Relaxed structures from a DFT study of these cases:
- an O vacancy with added H near the interface of amorphous SiO2 on amorphous InGaZnO4 (model 2)
- an O vacancy near the interface of amorphous SiO2 on amorphous InGaZnO4 (model 2)

They can include metastable forms and reference structures, such as a clean host or a free molecule. Learned potentials proposed many of the starting structures, and made any amorphous part.

A periodic cell (Ga20HIn20O149Si35Zn20, charge +3), relaxed in r2SCAN:
245
Lattice="11 0 0 0 11 0 0 0 26.7144" pbc="T T T"
O 4.765 3.241 0.003
In 10.991 9.072 0.025
In 8.44 5.838 0.064
Zn 9.05 1.22 0.232
O 7.021 1.53 0.233
O 3.554 9.088 0.175
Zn 10.852 3.565 0.526
O 7.251 4.023 0.532
O 6.723 6.938 0.72
Zn 5.885 0.193 0.899
O 6.784 9.514 0.867
O 9.759 10.605 1.007
Ga 2.557 10.547 1.11
Zn 2.637 7.596 1.196
O 9.711 7.86 1.275
O 3.873 6.246 1.687
O 4.231 0.156 1.775
Zn 2.507 2.529 1.812
O 1.456 9.196 1.822
O 9.621 2.529 1.868
O 1.127 4.058 1.976
O 9.101 5.367 2.145
O 1.671 0.865 2.242
In 8.465 9.283 2.206
Zn 10.63 0.728 2.428
Zn 10.66 6.685 2.404
In 7.833 3.485 2.531
In 5.665 6.697 2.491
O 1.43 6.876 3.04
In 2.719 5.226 3.145
O 3.546 3.348 3.203
O 6.629 2.075 3.437
O 7.383 7.693 3.431
Ga 4.552 10.397 3.436
In 10.836 3.571 3.534
O 8.925 10.823 3.541
O 6.701 5.123 3.588
Ga 1.659 8.662 3.625
O 6.346 10.28 3.748
Ga 8.419 6.049 3.83
O 3.557 8.862 3.767
Zn 4.886 2.479 4.227
O 0.11 1.68 4.281
Ga 7.419 0.718 4.409
Zn 1.926 0.989 4.368
O 4.364 6.275 4.363
O 9.024 4.104 4.471
O 9.928 6.893 4.456
O 3.888 0.697 4.588
O 0.925 10.037 4.663
O 1.201 4.607 4.997
Zn 6.946 8.814 5.009
Zn 10.13 0.029 5.103
Ga 5.665 5.269 5.209
Ga 3.757 7.747 5.417
O 1.845 7.792 5.585
O 8.72 1.325 5.689
O 5.325 3.633 5.888
In 0.227 6.349 5.967
O 5.161 8.94 5.989
O 6.779 6.463 6.119
O 8.36 9.552 6.097
O 6.285 0.878 6.241
O 2.184 1.86 6.315
In 9.312 3.176 6.378
Ga 1.739 3.704 6.536
Ga 1.136 9.41 6.458
In 4.439 10.963 6.498
O 4.129 6.645 6.95
H 4.105 3.867 6.982
O 10.907 10.817 7.014
O 9.563 5.2 7.07
Zn 7.935 0.361 7.269
Zn 6.253 2.585 7.275
O 2.708 9.963 7.251
Ga 7.959 5.976 7.387
Ga 0.891 1.245 7.511
O 0.142 3.035 7.502
Zn 5.695 7.699 7.472
O 10.902 8.223 7.461
O 3.321 3.95 7.602
O 1.351 5.485 7.638
Ga 9.12 8.918 7.6
O 8.116 2.452 8.034
Ga 3.013 6.114 8.262
O 8.233 7.506 8.411
O 4.508 0.57 8.565
Zn 3.396 2.307 8.762
O 8.354 10.166 8.81
Zn 0.04 4.619 8.916
O 5.542 3.017 9.013
O 7.213 5.263 8.952
O 1.708 1.289 9.146
O 5.4 8.604 9.087
In 3.574 9.648 9.139
O 2.377 7.708 9.206
Ga 0.535 7.833 9.254
O 4.164 5.783 9.744
O 10.533 6.38 9.663
Ga 8.55 2.621 9.826
Ga 5.669 4.643 9.839
Ga 8.714 6.013 9.914
O 9.992 1.471 9.988
Zn 9.668 10.6 10.2
In 7.007 8.889 10.345
In 5.313 1.341 10.435
O 9.32 4.237 10.372
O 0.116 9.249 10.391
Ga 0.687 1.951 10.517
O 3.689 2.645 10.725
O 1.019 3.784 10.761
O 3.402 10.537 10.989
O 7.345 2.009 11.109
Ga 3.913 6.933 11.244
O 8.069 7.116 11.209
O 5.989 10.569 11.315
Ga 2.728 3.853 11.628
O 6.035 4.771 11.634
O 8.585 9.736 11.639
In 1.54 10.062 11.74
O 5.453 7.824 11.902
Zn 10.521 4.616 11.98
O 0.844 1.047 12.092
O 2.793 8.181 12.107
O 3.091 5.586 12.251
In 9.669 8.073 12.415
O 10.87 6.401 12.511
In 7.437 0.3 12.637
Zn 6.975 3.364 12.602
In 4.4 9.635 12.719
In 6.812 6.35 12.826
Zn 1.536 7.02 13.13
O 0.401 8.996 13.344
O 2.572 3.349 13.38
O 6.115 1.928 13.513
O 8.118 4.689 13.508
O 10.384 3.496 13.649
O 2.503 10.418 13.75
O 9.008 0.706 13.817
In 0.939 2.069 13.905
O 8.264 7.487 13.907
O 5.694 10.538 14.1
In 3.463 4.986 14.308
O 5.304 6.157 14.368
Si 1.207 9.839 14.517
Si 9.187 4.094 14.617
Si 5.6 1.034 14.784
O 0.206 0.06 14.955
O 2.179 6.501 15.019
Si 9.55 10.981 15.129
O 4.12 1.46 15.268
O 9.004 9.477 15.274
O 8.336 3.006 15.445
Si 8.2 8.092 15.419
O 4.056 8.188 15.548
O 1.646 2.484 15.727
O 9.822 5.083 15.742
Si 5.325 7.181 15.671
O 6.611 8.127 15.743
O 1.501 8.924 15.791
O 6.615 1.157 16.044
Si 2.562 7.736 16.048
Si 3.154 2.377 16.183
O 3.905 3.934 16.16
O 9.207 0.762 16.483
Si 8.01 1.844 16.522
O 8.87 7.276 16.61
O 5.127 6.171 16.914
Si 9.392 5.84 17.131
Si 4.676 4.712 17.445
O 2.612 7.473 17.616
O 3.154 1.931 17.708
O 5.93 3.842 17.88
O 8.221 5.043 17.898
O 8.003 2.401 18.026
O 10.564 6.126 18.193
O 0.738 0.782 18.421
Si 7.412 3.807 18.55
O 3.638 4.832 18.64
Si 2.002 1.762 18.833
Si 2.598 7.91 19.191
O 1.395 3.187 19.285
O 9.837 9.785 19.267
O 3.011 9.448 19.441
Si 10.85 0.04 19.579
Si 10.869 6.55 19.744
O 1.137 7.541 19.738
O 2.874 1.068 20.007
O 3.656 7.033 20.017
Si 3.813 5.443 20.149
O 7.399 3.851 20.154
O 9.953 1.14 20.384
O 9.697 7.432 20.45
Si 2.555 10.574 20.532
O 0.156 5.166 20.552
Si 9.28 8.993 20.62
O 0.959 10.454 20.616
Si 1.277 3.997 20.686
O 5.29 5.23 20.683
O 2.689 4.72 21.042
O 7.689 9.056 20.982
Si 6.509 4.458 21.375
Si 9.404 0.594 21.818
O 1.002 2.878 21.821
O 7.78 0.557 21.908
O 9.818 9.977 21.856
O 3.172 10.448 21.994
O 7.345 5.503 22.247
Si 7.23 10.036 22.223
O 5.871 3.281 22.276
O 5.64 9.912 22.33
O 10.054 1.51 22.979
Si 4.383 10.636 23.021
Si 0.468 2.274 23.206
O 4.83 1.143 23.379
O 9.618 4.993 23.394
O 8.844 7.42 23.369
Si 8.267 5.901 23.507
Si 5.291 2.657 23.622
O 7.821 9.746 23.72
O 1.404 1.241 24.065
O 3.954 3.407 24.219
O 0.468 3.491 24.267
O 0.942 6.035 24.267
Si 8.878 8.698 24.359
O 3.886 9.971 24.406
Si 10.782 4.921 24.478
O 6.442 2.817 24.778
O 3.201 7.392 24.834
O 10.305 9.234 24.826
O 7.567 5.658 24.92
Si 2.039 6.408 25.39
O 5.577 8.338 25.432
Si 3.999 8.7 25.376
Si 1.233 1.298 25.68
Si 3.462 3.568 25.742
O 8.182 8.203 25.784
O 2.725 4.994 25.941
O 10.253 4.961 26.046
O 10.811 1.858 26.244
O 2.405 2.383 26.306
O 1.526 10.835 26.305
Si 6.369 2.965 26.385
Si 6.745 8.275 26.504
O 1.269 7.189 26.593

A periodic cell (Ga20HIn20O149Si35Zn20, charge +3), relaxed in r2SCAN:
245
Lattice="11 0 0 0 11 0 0 0 26.7144" pbc="T T T"
O 4.769 3.135 0.02
In 8.316 5.732 0.011
O 1.288 6.969 0.126
In 10.978 9.15 0.095
Zn 9.015 1.198 0.232
O 7.013 1.445 0.243
O 3.616 9.165 0.17
Zn 10.796 3.489 0.537
O 7.246 3.935 0.547
O 6.662 6.88 0.735
O 6.808 9.46 0.872
Zn 5.886 0.124 0.978
O 9.733 10.619 1.023
Zn 2.809 7.703 1.195
Ga 2.571 10.579 1.158
O 9.837 7.916 1.383
Zn 0.008 6.419 1.712
Zn 2.452 2.557 1.819
O 3.849 6.263 1.767
O 1.538 9.145 1.839
O 4.242 0.135 1.855
O 9.607 2.511 1.874
O 1.062 4.133 1.96
O 9.175 5.397 2.083
O 1.647 0.874 2.229
In 8.481 9.267 2.246
Zn 10.582 0.712 2.479
In 7.853 3.473 2.579
In 5.664 6.72 2.565
O 3.517 3.367 3.178
In 2.699 5.261 3.231
O 1.177 6.768 3.282
O 7.448 7.693 3.438
O 6.623 2.078 3.473
Ga 4.58 10.284 3.498
O 8.933 10.845 3.53
In 10.87 3.507 3.569
O 6.764 5.123 3.563
Ga 1.691 8.558 3.648
Ga 8.536 6.096 3.707
O 3.607 8.724 3.682
O 6.397 10.251 3.721
Zn 4.819 2.361 4.104
O 0.11 1.605 4.275
Ga 7.414 0.705 4.442
Zn 1.908 0.863 4.394
O 9.073 4.115 4.448
O 4.407 6.214 4.415
O 3.891 0.622 4.591
O 0.947 9.94 4.685
O 1.274 4.507 4.999
O 9.588 6.828 5.107
Zn 6.967 8.805 5.115
Zn 10.08 10.922 5.143
Ga 5.777 5.254 5.204
Ga 3.904 7.698 5.541
O 2.003 7.757 5.612
O 8.728 1.324 5.691
O 5.279 3.608 5.888
In 0.477 6.305 5.919
O 5.176 8.98 5.914
O 6.839 6.437 6.091
O 8.492 9.57 6.05
O 6.285 0.877 6.236
O 2.152 1.679 6.303
In 9.277 3.161 6.426
Ga 1.753 3.522 6.524
H 4.436 3.748 6.497
Ga 1.219 9.356 6.492
In 4.461 10.915 6.536
Ga 8.565 6.4 6.646
O 4.253 6.579 7.039
O 10.875 10.708 7.035
O 9.638 5.061 7.222
Zn 7.924 0.376 7.302
O 2.742 9.932 7.309
Zn 6.185 2.489 7.412
O 0.153 2.939 7.449
Ga 0.843 1.155 7.542
O 3.336 3.825 7.485
O 0.071 8.19 7.509
Ga 9.331 9.071 7.605
O 1.38 5.476 7.657
Zn 5.95 7.133 7.9
O 8.069 2.412 8.044
Ga 3.152 5.668 8.144
O 8.437 7.496 8.115
O 4.532 0.63 8.568
Zn 3.345 2.284 8.741
O 8.399 10.184 8.793
Zn 10.963 4.685 8.88
O 5.519 8.71 8.909
O 6.851 5.684 8.955
O 5.599 3.051 9.128
O 1.662 1.236 9.159
In 3.664 9.644 9.177
Ga 0.623 7.816 9.352
O 2.485 7.761 9.514
Ga 8.584 6.149 9.614
O 10.503 6.434 9.696
Ga 8.476 2.66 9.843
O 3.998 5.619 9.785
Ga 5.641 4.7 9.924
O 9.945 1.533 9.962
O 9.137 4.357 10.237
Zn 9.635 10.666 10.244
In 6.91 8.975 10.388
O 0.057 9.263 10.417
In 5.224 1.418 10.536
Ga 0.646 1.997 10.489
O 3.547 2.666 10.682
O 0.911 3.839 10.687
O 3.378 10.565 10.999
Ga 3.592 7.062 11.085
O 8.02 7.201 11.061
O 7.321 2.049 11.163
O 5.922 10.631 11.348
Ga 2.639 3.964 11.543
O 8.518 9.815 11.63
O 5.91 4.756 11.732
O 5.277 7.854 11.733
In 1.496 10.108 11.742
Zn 10.36 4.728 11.857
O 0.775 1.089 12.061
O 2.901 5.697 12.189
In 9.612 8.122 12.313
O 2.685 8.276 12.263
O 10.768 6.447 12.54
In 7.387 0.352 12.655
Zn 6.953 3.408 12.667
In 6.715 6.432 12.696
In 4.315 9.645 12.763
Zn 1.412 7.072 13.194
O 2.554 3.409 13.3
O 0.291 9.08 13.351
O 6.017 1.957 13.485
O 8.084 4.78 13.483
O 10.331 3.556 13.556
O 8.965 0.766 13.81
In 0.899 2.143 13.841
O 8.134 7.598 13.793
O 2.413 10.526 13.762
O 5.618 10.568 14.118
In 3.427 5.059 14.21
O 5.247 6.236 14.308
Si 1.127 9.905 14.511
Si 9.16 4.141 14.559
Si 5.514 1.076 14.77
O 0.143 0.121 14.987
O 2.133 6.525 15.023
Si 9.494 0.023 15.117
O 4.037 1.511 15.246
O 8.932 9.524 15.243
Si 8.134 8.134 15.334
O 8.29 3.043 15.37
O 4.001 8.248 15.514
Si 5.269 7.235 15.625
O 1.571 2.577 15.672
O 9.817 5.069 15.728
O 6.561 8.165 15.73
O 1.445 8.96 15.765
O 6.537 1.235 16.019
Si 2.511 7.78 16.019
Si 3.075 2.453 16.134
O 3.835 3.999 16.112
O 9.12 0.794 16.471
Si 7.95 1.902 16.466
O 8.848 7.284 16.48
O 5.055 6.225 16.869
Si 9.357 5.875 17.074
Si 4.616 4.762 17.391
O 2.573 7.508 17.589
O 3.071 1.997 17.659
O 5.883 3.902 17.809
O 8.172 5.117 17.868
O 7.966 2.474 17.966
O 10.509 6.183 18.161
O 0.685 0.812 18.425
Si 7.359 3.868 18.486
O 3.617 4.854 18.629
Si 1.957 1.795 18.805
Si 2.571 7.927 19.16
O 1.344 3.204 19.294
O 9.822 9.804 19.294
O 2.97 9.47 19.408
Si 10.821 0.07 19.595
Si 10.836 6.566 19.713
O 1.119 7.539 19.727
O 2.859 1.095 19.956
O 3.642 7.061 19.987
O 7.321 3.869 20.094
Si 3.778 5.468 20.134
O 9.914 1.149 20.421
O 0.099 5.178 20.527
O 9.688 7.444 20.461
Si 2.544 10.606 20.493
Si 9.283 9.001 20.64
O 0.948 10.504 20.629
Si 1.232 4.024 20.681
O 5.226 5.237 20.741
O 2.635 4.766 21.025
O 7.697 9.047 21.027
Si 6.476 4.448 21.349
O 0.977 2.921 21.846
Si 9.397 0.589 21.859
O 9.823 9.976 21.889
O 3.206 10.474 21.936
O 7.776 0.533 22.002
O 7.373 5.471 22.195
O 5.888 3.261 22.283
Si 7.248 9.999 22.285
O 5.659 9.851 22.381
O 10.054 1.514 23.014
Si 4.386 10.601 22.998
Si 0.469 2.28 23.221
O 4.853 1.095 23.392
O 9.623 4.951 23.426
O 8.854 7.362 23.393
Si 8.257 5.848 23.48
Si 5.315 2.612 23.62
O 7.84 9.683 23.783
O 1.402 1.225 24.069
O 3.971 3.346 24.232
O 0.484 3.479 24.314
O 3.833 9.897 24.348
O 0.925 6.026 24.406
Si 8.89 8.619 24.403
Si 10.77 4.894 24.526
O 6.457 2.756 24.79
O 7.497 5.579 24.86
O 10.32 9.142 24.883
O 3.145 7.364 25.009
O 5.581 8.314 25.43
Si 4.005 8.694 25.379
Si 2.041 6.305 25.536
Si 1.218 1.256 25.682
Si 3.48 3.472 25.754
O 8.186 8.079 25.822
O 2.766 4.9 25.992
O 10.205 4.93 26.089
O 10.79 1.81 26.236
O 2.397 2.318 26.32
O 1.513 10.795 26.329
Si 6.367 2.87 26.396
Si 6.738 8.225 26.521

A periodic cell (Ga20HIn20O149Si35Zn20, charge +3), relaxed in r2SCAN:
245
Lattice="11 0 0 0 11 0 0 0 26.7144" pbc="T T T"
O 4.798 3.126 0.002
In 8.334 5.749 0.005
O 1.299 6.962 0.114
In 10.99 9.144 0.111
Zn 9.045 1.172 0.203
O 7.061 1.454 0.212
O 3.607 9.137 0.173
Zn 10.811 3.486 0.529
O 7.27 3.944 0.504
O 6.718 6.924 0.779
O 6.844 9.496 0.909
O 9.748 10.608 1.037
Zn 5.984 0.212 1.14
Ga 2.594 10.552 1.143
Zn 2.818 7.675 1.202
O 9.842 7.911 1.415
Zn 0.029 6.407 1.692
Zn 2.48 2.522 1.82
O 3.876 6.238 1.755
O 1.552 9.126 1.845
O 4.256 0.108 1.85
O 9.634 2.502 1.876
O 1.088 4.099 1.961
O 9.224 5.378 2.059
O 1.66 0.844 2.223
In 8.496 9.25 2.286
Zn 10.596 0.703 2.478
In 7.847 3.43 2.519
In 5.68 6.699 2.57
O 3.539 3.334 3.179
In 2.72 5.227 3.206
O 1.213 6.73 3.246
O 6.613 1.962 3.283
O 6.778 5.066 3.472
Ga 4.572 10.236 3.479
O 8.932 10.848 3.538
In 10.879 3.492 3.559
O 7.438 7.622 3.597
Ga 8.605 6.009 3.703
Ga 1.706 8.511 3.651
O 3.632 8.662 3.677
O 6.403 10.247 3.657
Zn 4.848 2.313 4.128
O 0.143 1.598 4.283
Ga 7.41 0.74 4.427
Zn 1.919 0.779 4.351
O 9.084 4.115 4.436
O 4.448 6.16 4.417
O 3.9 0.569 4.57
O 0.956 9.904 4.674
O 1.312 4.492 5.032
Ga 5.716 5.003 5.091
O 9.645 6.776 5.119
H 6.962 6.897 5.181
Zn 6.96 9.062 5.156
Zn 10.075 10.932 5.154
Ga 3.93 7.649 5.548
O 2.022 7.725 5.602
O 8.722 1.355 5.672
O 5.479 3.382 5.709
O 6.908 6.264 5.943
O 5.19 8.95 5.921
In 0.532 6.263 6.01
O 8.568 9.57 6.013
O 6.301 0.774 6.205
O 2.202 1.527 6.306
In 9.287 3.169 6.438
Ga 1.835 3.34 6.395
Ga 1.216 9.34 6.484
In 4.427 10.922 6.544
Ga 8.656 6.414 6.672
O 4.29 6.543 7.046
O 10.875 10.706 7.023
Zn 7.905 0.452 7.332
Zn 6.101 2.58 7.338
O 9.686 5.055 7.262
O 2.751 9.873 7.308
O 0.202 2.924 7.366
O 0.035 8.212 7.502
Ga 0.837 1.135 7.563
O 3.111 3.825 7.604
Ga 9.322 9.104 7.613
O 1.349 5.85 7.915
O 8.019 2.445 8.023
Zn 5.849 7.148 8.049
Ga 3.155 5.622 8.139
O 8.368 7.524 8.071
O 4.493 0.654 8.572
Zn 3.303 2.298 8.78
O 8.387 10.219 8.775
Zn 0.012 4.732 8.937
O 6.839 5.673 8.9
O 5.494 8.785 8.933
O 5.582 3.065 9.115
O 1.633 1.2 9.188
In 3.624 9.706 9.214
Ga 0.641 7.754 9.306
Ga 8.543 6.149 9.622
O 2.477 7.885 9.639
O 10.419 6.472 9.732
Ga 8.443 2.672 9.826
O 4.04 5.709 9.766
O 9.915 1.539 9.919
Ga 5.624 4.707 9.919
Zn 9.626 10.664 10.238
O 9.091 4.363 10.255
In 6.862 9.007 10.438
O 0.013 9.219 10.421
In 5.221 1.45 10.531
Ga 0.604 1.988 10.495
O 3.546 2.7 10.702
O 0.876 3.836 10.677
O 7.97 7.217 11.046
O 3.347 10.6 11.05
Ga 3.575 7.106 11.115
O 7.307 2.062 11.162
O 5.891 10.671 11.373
Ga 2.597 3.971 11.552
O 8.494 9.835 11.626
O 5.929 4.777 11.716
In 1.463 10.081 11.736
O 5.265 7.891 11.758
Zn 10.298 4.724 11.884
O 0.721 1.075 12.061
O 2.889 5.703 12.176
In 9.615 8.123 12.249
O 2.684 8.287 12.353
O 10.753 6.441 12.546
In 7.373 0.373 12.666
Zn 6.954 3.427 12.666
In 6.7 6.452 12.705
In 4.278 9.687 12.81
Zn 1.381 7.079 13.221
O 2.508 3.42 13.306
O 0.261 9.088 13.356
O 6.018 1.987 13.503
O 8.092 4.795 13.483
O 10.319 3.545 13.567
O 8.947 0.79 13.821
In 0.883 2.117 13.849
O 8.139 7.617 13.766
O 2.371 10.571 13.775
O 5.611 10.596 14.139
In 3.4 5.062 14.21
O 5.228 6.226 14.305
Si 1.098 9.915 14.514
Si 9.155 4.145 14.568
Si 5.507 1.106 14.784
O 0.114 0.125 15.005
O 2.115 6.522 15.038
Si 9.466 0.039 15.128
O 4.024 1.535 15.243
O 8.893 9.547 15.248
Si 8.128 8.14 15.311
O 8.27 3.062 15.38
O 3.99 8.251 15.504
Si 5.254 7.232 15.617
O 1.553 2.574 15.679
O 9.821 5.07 15.734
O 6.554 8.15 15.706
O 1.431 8.963 15.76
O 6.516 1.264 16.043
Si 2.501 7.787 16.017
Si 3.057 2.463 16.14
O 3.811 4.012 16.12
O 9.099 0.81 16.483
Si 7.936 1.923 16.481
O 8.854 7.295 16.454
O 5.038 6.234 16.868
Si 9.351 5.89 17.067
Si 4.6 4.772 17.394
O 2.568 7.522 17.588
O 3.068 2.002 17.665
O 5.872 3.915 17.808
O 8.152 5.147 17.854
O 7.964 2.501 17.978
O 10.496 6.195 18.163
O 0.687 0.817 18.436
Si 7.349 3.897 18.483
O 3.612 4.867 18.639
Si 1.958 1.801 18.815
Si 2.562 7.939 19.159
O 1.347 3.212 19.3
O 9.826 9.809 19.303
O 2.959 9.484 19.403
Si 10.823 0.076 19.605
Si 10.831 6.573 19.713
O 1.111 7.55 19.724
O 2.861 1.103 19.968
O 3.632 7.077 19.991
O 7.318 3.907 20.09
Si 3.772 5.486 20.142
O 9.913 1.155 20.429
O 0.098 5.185 20.526
O 9.685 7.448 20.47
Si 2.544 10.611 20.499
Si 9.286 9.006 20.649
O 0.949 10.516 20.643
Si 1.232 4.034 20.685
O 5.221 5.266 20.753
O 2.632 4.78 21.033
O 7.701 9.052 21.037
Si 6.472 4.47 21.35
O 0.976 2.93 21.849
Si 9.399 0.594 21.867
O 9.826 9.982 21.898
O 3.214 10.458 21.937
O 7.778 0.539 22.011
O 7.374 5.482 22.205
O 5.881 3.269 22.264
Si 7.255 10.004 22.296
O 5.668 9.843 22.395
O 10.06 1.515 23.023
Si 4.39 10.593 23.002
Si 0.475 2.282 23.224
O 4.849 1.095 23.374
O 9.631 4.964 23.43
O 8.865 7.375 23.402
Si 8.265 5.862 23.483
Si 5.317 2.61 23.599
O 7.854 9.695 23.794
O 1.416 1.228 24.065
O 3.979 3.344 24.224
O 0.486 3.478 24.319
O 0.948 6.021 24.397
Si 8.905 8.632 24.413
O 3.846 9.888 24.355
Si 10.783 4.9 24.523
O 6.473 2.753 24.756
O 7.502 5.599 24.863
O 10.337 9.149 24.896
O 3.18 7.346 25.008
Si 4.024 8.686 25.388
Si 2.064 6.297 25.528
O 5.604 8.329 25.467
Si 1.239 1.247 25.679
Si 3.499 3.463 25.75
O 8.206 8.101 25.837
O 2.779 4.888 25.993
O 10.223 4.938 26.089
O 10.811 1.803 26.234
O 2.42 2.305 26.318
O 1.527 10.785 26.323
Si 6.396 2.869 26.361
Si 6.767 8.266 26.554

A periodic cell (Ga20HIn20O149Si35Zn20, charge +3), relaxed in r2SCAN:
245
Lattice="11 0 0 0 11 0 0 0 26.7144" pbc="T T T"
O 4.804 3.134 0.009
In 8.368 5.764 0.032
O 1.315 6.977 0.085
In 0.004 9.136 0.056
Zn 9.051 1.178 0.219
O 7.064 1.464 0.21
O 3.603 9.138 0.16
Zn 10.816 3.481 0.527
O 7.277 3.957 0.541
O 6.721 6.921 0.743
O 6.835 9.497 0.887
O 9.775 10.601 1.019
Zn 5.958 0.198 1.057
Ga 2.585 10.555 1.138
Zn 2.814 7.675 1.198
O 9.851 7.872 1.313
Zn 0.052 6.395 1.672
O 4.257 0.111 1.831
Zn 2.478 2.528 1.821
O 3.902 6.263 1.752
O 1.556 9.129 1.844
O 9.638 2.496 1.876
O 1.099 4.113 1.945
O 9.246 5.373 2.085
O 1.661 0.847 2.224
In 8.529 9.234 2.219
Zn 10.597 0.704 2.49
In 7.863 3.436 2.567
In 5.718 6.694 2.559
O 3.528 3.335 3.184
In 2.757 5.244 3.211
O 1.244 6.741 3.205
O 6.628 1.956 3.313
O 7.506 7.674 3.447
In 10.9 3.516 3.546
O 6.825 5.117 3.529
Ga 4.573 10.286 3.471
O 8.944 10.809 3.524
Ga 8.581 6.061 3.698
Ga 1.677 8.53 3.652
O 6.38 10.206 3.735
O 3.6 8.735 3.761
Zn 4.876 2.382 4.155
O 0.151 1.626 4.296
Ga 7.409 0.679 4.416
Zn 1.924 0.805 4.365
O 9.107 4.096 4.444
O 4.461 6.196 4.396
O 3.907 0.602 4.585
O 0.928 9.93 4.674
O 1.314 4.519 5.049
O 9.621 6.792 5.114
Zn 6.995 8.813 5.07
Ga 5.787 5.152 5.19
Zn 10.073 10.905 5.15
Ga 3.874 7.668 5.498
O 1.95 7.737 5.589
O 8.718 1.309 5.661
O 5.482 3.477 5.697
In 0.483 6.264 6.04
O 5.245 8.853 6.016
O 8.515 9.518 6.041
O 6.287 0.793 6.231
O 6.821 6.292 6.196
O 2.212 1.556 6.333
In 9.316 3.148 6.394
Ga 1.849 3.368 6.4
Ga 1.192 9.355 6.488
In 4.456 10.875 6.529
Ga 8.577 6.4 6.625
O 4.178 6.576 7.018
O 10.885 10.732 7.035
Zn 6.122 2.561 7.249
O 9.658 5.066 7.248
Zn 7.918 0.412 7.305
O 2.758 9.861 7.289
O 0.209 2.954 7.387
O 0.008 8.227 7.522
Ga 0.842 1.16 7.573
O 3.098 3.855 7.642
Zn 5.836 7.434 7.636
Ga 9.271 9.043 7.633
O 8.058 2.452 7.979
O 1.311 5.884 7.951
O 8.364 7.443 8.139
Ga 3.122 5.663 8.154
H 6.87 4.957 8.319
O 4.46 0.653 8.573
Zn 3.291 2.296 8.764
O 8.357 10.188 8.777
Zn 10.982 4.711 8.911
O 5.468 8.755 8.948
O 5.737 3.038 9.066
O 6.756 5.566 9.061
O 1.634 1.253 9.214
In 3.607 9.704 9.215
Ga 0.637 7.741 9.303
Ga 8.587 6.149 9.648
O 2.463 7.912 9.659
Ga 8.406 2.667 9.795
O 3.963 5.722 9.8
O 10.45 6.454 9.797
O 9.873 1.515 9.926
Ga 5.341 4.516 10.082
O 9.11 4.345 10.225
Zn 9.602 10.631 10.229
In 6.836 8.955 10.445
O 0.002 9.212 10.428
In 5.266 1.409 10.46
Ga 0.54 1.985 10.506
O 3.788 2.989 10.622
O 0.874 3.819 10.696
O 3.339 10.634 11.048
Ga 3.559 7.12 11.131
O 7.947 7.173 11.057
O 7.302 2.055 11.163
O 5.888 10.651 11.368
Ga 2.569 3.989 11.556
O 8.472 9.799 11.625
In 1.454 10.077 11.732
O 5.865 4.752 11.806
O 5.254 7.886 11.777
Zn 10.299 4.728 11.888
O 0.728 1.075 12.062
O 2.852 5.718 12.207
In 9.61 8.111 12.265
O 2.677 8.304 12.363
O 10.737 6.433 12.594
In 7.37 0.353 12.665
Zn 6.956 3.409 12.69
In 6.688 6.437 12.724
In 4.269 9.702 12.814
Zn 1.381 7.072 13.239
O 2.545 3.383 13.284
O 0.257 9.094 13.357
O 6.037 1.962 13.516
O 8.109 4.783 13.471
O 10.333 3.534 13.568
O 8.951 0.773 13.812
O 8.125 7.613 13.774
O 2.366 10.581 13.778
In 0.897 2.105 13.855
O 5.613 10.581 14.148
In 3.413 5.048 14.211
O 5.23 6.227 14.327
Si 1.098 9.914 14.515
Si 9.167 4.136 14.566
Si 5.517 1.091 14.797
O 0.118 0.126 15.01
O 2.129 6.512 15.049
Si 9.469 0.034 15.127
O 4.033 1.527 15.246
Si 8.127 8.137 15.319
O 8.898 9.541 15.251
O 8.271 3.056 15.376
O 3.992 8.255 15.517
Si 5.255 7.237 15.635
O 1.573 2.598 15.67
O 9.829 5.06 15.734
O 6.557 8.153 15.726
O 1.431 8.954 15.754
Si 2.504 7.782 16.026
O 6.522 1.255 16.058
Si 3.074 2.465 16.141
O 3.835 4.009 16.119
O 9.104 0.809 16.48
Si 7.942 1.922 16.485
O 8.862 7.286 16.451
O 5.041 6.241 16.887
Si 9.367 5.886 17.067
Si 4.614 4.772 17.401
O 2.567 7.531 17.599
O 3.075 2.003 17.663
O 5.889 3.92 17.813
O 8.173 5.145 17.864
O 7.977 2.503 17.981
O 10.518 6.199 18.153
O 0.694 0.818 18.421
Si 7.364 3.898 18.493
O 3.619 4.856 18.642
Si 1.96 1.804 18.809
Si 2.57 7.939 19.173
O 1.346 3.214 19.29
O 9.833 9.809 19.281
O 2.974 9.481 19.427
Si 10.827 0.078 19.59
Si 10.836 6.575 19.71
O 1.119 7.548 19.738
O 2.863 1.109 19.961
O 3.643 7.068 19.991
O 7.331 3.91 20.099
Si 3.776 5.477 20.145
O 9.915 1.159 20.408
O 9.681 7.451 20.449
O 0.094 5.184 20.52
Si 2.546 10.622 20.505
Si 9.281 9.009 20.625
O 0.95 10.521 20.633
Si 1.228 4.032 20.679
O 5.222 5.25 20.759
O 2.628 4.777 21.031
O 7.694 9.061 21.001
Si 6.478 4.464 21.36
Si 9.395 0.598 21.844
O 0.973 2.924 21.838
O 9.819 9.984 21.873
O 7.773 0.548 21.973
O 3.203 10.503 21.951
O 7.366 5.478 22.226
O 5.895 3.255 22.267
Si 7.244 10.015 22.258
O 5.656 9.858 22.354
O 10.056 1.512 23.005
Si 4.396 10.608 23.002
Si 0.471 2.277 23.213
O 4.885 1.092 23.409
O 9.638 4.976 23.427
O 8.857 7.387 23.382
Si 8.27 5.871 23.493
Si 5.338 2.615 23.616
O 7.841 9.708 23.756
O 1.413 1.226 24.056
O 3.992 3.346 24.225
O 0.482 3.473 24.308
O 3.849 9.892 24.346
O 0.96 6.013 24.381
Si 8.897 8.653 24.381
Si 10.79 4.899 24.519
O 6.49 2.789 24.772
O 10.333 9.175 24.848
O 7.534 5.614 24.887
O 3.188 7.347 24.978
O 5.602 8.33 25.443
Si 4.023 8.686 25.375
Si 2.078 6.298 25.508
Si 1.242 1.251 25.67
Si 3.508 3.466 25.751
O 8.204 8.14 25.808
O 2.789 4.893 25.986
O 10.242 4.939 26.088
O 10.816 1.804 26.23
O 2.427 2.306 26.31
O 1.532 10.786 26.311
Si 6.408 2.893 26.38
Si 6.766 8.267 26.527
